Relaxed structures from a DFT study of gaseous Cu(nacnac)(NH3); name: ammine(N,N'-dimethyl-2,4-pentanediiminato)copper

They can include metastable forms and fragments. An ion may have rearranged or come apart. Learned potentials proposed many of the starting structures.

The neutral form of Cu(nacnac)(NH3) (7 C, 1 Cu, 16 H and 3 N atoms, singlet), relaxed in ωB97X-D3(BJ):
27
pbc="F F F"
Cu -0.762 -1.26 -0.21
C -1.079 2.987 -0.047
C -0.579 1.552 -0.027
N -1.436 0.569 -0.242
C -2.829 0.904 -0.489
C 0.804 1.388 0.227
C 1.595 0.217 0.318
C 3.07 0.437 0.61
N 1.145 -1.017 0.167
C 2.084 -2.119 0.289
H -1.53 3.233 -1.022
H -1.859 3.143 0.715
H -0.264 3.697 0.144
H -3.402 -0.022 -0.645
H -2.968 1.53 -1.391
H -3.299 1.441 0.356
H 1.352 2.319 0.379
H 3.366 -0.069 1.544
H 3.302 1.505 0.709
H 3.697 0.02 -0.193
H 2.894 -2.08 -0.462
H 1.549 -3.069 0.14
H 2.564 -2.169 1.285
N -1.721 -3.045 -0.495
H -1.145 -3.838 -0.229
H -2.58 -3.096 0.043
H -1.967 -3.16 -1.473

The cation of Cu(nacnac)(NH3) (7 C, 1 Cu, 16 H and 3 N atoms, charge +1, doublet), relaxed in ωB97X-D3(BJ):
27
pbc="F F F"
Cu -0.768 -1.34 -0.202
C -1.116 2.994 -0.021
C -0.604 1.572 -0.023
N -1.379 0.57 -0.328
C -2.764 0.854 -0.687
C 0.786 1.388 0.318
C 1.636 0.223 0.347
C 3.093 0.459 0.672
N 1.179 -0.973 0.1
C 2.12 -2.088 0.124
H -1.455 3.285 -1.028
H -1.98 3.097 0.655
H -0.344 3.704 0.297
H -3.265 -0.076 -0.981
H -2.826 1.566 -1.526
H -3.309 1.291 0.167
H 1.304 2.316 0.569
H 3.402 -0.143 1.541
H 3.294 1.514 0.895
H 3.732 0.16 -0.174
H 2.963 -1.921 -0.566
H 1.604 -3.009 -0.172
H 2.535 -2.229 1.136
N -1.81 -3.057 -0.265
H -1.381 -3.797 0.285
H -2.76 -2.952 0.082
H -1.886 -3.409 -1.216

The anion of Cu(nacnac)(NH3) (7 C, 1 Cu, 16 H and 3 N atoms, charge -1, doublet), relaxed in ωB97X-D3(BJ):
27
pbc="F F F"
Cu 1.485 -0.577 -1.368
C 0.05 2.724 0.99
C 0.193 1.416 0.222
N 1.331 1.142 -0.377
C 2.418 2.103 -0.302
C -0.957 0.576 0.23
C -1.204 -0.674 -0.405
C -2.601 -1.244 -0.197
N -0.332 -1.349 -1.121
C -0.733 -2.614 -1.712
H -0.947 2.813 1.443
H 0.803 2.793 1.792
H 0.208 3.588 0.325
H 3.275 1.707 -0.863
H 2.755 2.287 0.738
H 2.153 3.084 -0.742
H -1.806 0.978 0.785
H -3.113 -1.389 -1.162
H -3.215 -0.578 0.424
H -2.553 -2.23 0.294
H 0.117 -3.023 -2.276
H -1.025 -3.367 -0.953
H -1.581 -2.508 -2.416
N 1.295 -1.547 1.949
H 0.549 -0.891 1.724
H 2.15 -1.016 1.806
H 1.285 -2.204 1.172
